Relaxed point defects in SiO2 (R-3m)

Each is one defect in a periodic cell, named by the atoms that it adds and removes. Nearby atoms may have rearranged, and its site needn't be the most stable one. Unless it was free, the lattice is the bulk crystal's, which may come from another functional.

One Si vacancy (O48Si23), relaxed in r2SCAN:
71
Lattice="6.8047 -3.9287 9.879 -6.8047 -3.9287 9.879 0 -15.7148 9.879" pbc="T T T"
O -0.105 -2.364 1.813
O -1.834 -4.721 4.979
Si 1.67 -5.092 6.433
Si -1.48 -5.196 6.491
O -1.937 -6.743 6.637
O 0.023 -10.09 6.748
O 2.159 -6.616 6.675
O 0.096 -5.012 6.798
O 2.508 -4.024 7.358
O -2.28 -4.32 7.578
Si -3.605 -3.93 8.404
Si 3.733 -3.774 8.425
O 4.857 -6.903 9.917
O -0.863 -12.295 10.037
O -0.178 -13.17 11.002
Si 1.483 -13.029 11.241
Si -5.36 -6.676 11.434
Si 5.114 -6.499 11.475
O 1.818 -14.557 11.661
O -4.508 -5.385 11.867
O 4.351 -5.089 11.861
O -3.05 -12.796 11.996
O -4.912 -7.993 12.25
O -2.558 -14.178 12.276
O 2.155 -12.049 12.369
O 4.676 -7.767 12.402
O -4.499 -10.581 12.782
O 4.174 -10.341 12.938
Si -3.96 -12.058 13.227
Si -5.324 -9.226 13.205
Si 3.49 -11.78 13.287
Si 5.123 -9.061 13.293
O -3.209 -11.848 14.661
O -4.959 -8.753 14.719
O 3.118 -11.814 14.864
O 4.859 -14.84 15.017
Si -3.62 -11.761 16.245
Si -5.247 -14.464 16.344
Si 3.679 -11.767 16.386
Si 5.259 -14.419 16.531
O -4.318 -13.171 16.586
O 4.31 -13.167 16.896
O -2.354 -11.489 17.219
O -4.693 -15.621 17.311
O 2.408 -11.418 17.307
O 5.028 -15.635 17.577
O -4.056 -18.186 17.757
O -0.043 -10.582 17.895
O -2.056 -8.93 18.039
O 2.004 -8.92 18.015
O 4.555 -18.094 18.165
Si -5.004 -16.946 18.15
Si -1.611 -10.472 18.243
Si 1.524 -10.452 18.235
Si 5.621 -16.896 18.399
O -4.703 -16.552 19.693
O 3.197 -19.437 19.839
O 1.735 -10.915 19.762
O -3.292 -19.628 19.875
Si -3.883 -19.665 21.387
Si 3.474 -19.449 21.436
O 2.04 -19.466 22.175
O -2.719 -19.447 22.467
O -0.299 -18.701 22.881
O -2.241 -16.909 22.941
O -0.123 -13.405 22.922
Si 1.248 -18.554 23.248
O 1.571 -16.964 23.244
Si -1.817 -18.433 23.315
O 1.625 -19.041 24.74
O 0.263 -21.338 27.762
